Relaxed crystal structures

PaH2 (I4/mmm), relaxed in r2SCAN:
{"group": "I4/mmm", "cell": {"a": 4.002, "c": 4.251}, "sites": [["Pa", "2a", 0, 0, 0], ["H", "4d", 0, 0.5, 0.25]]}
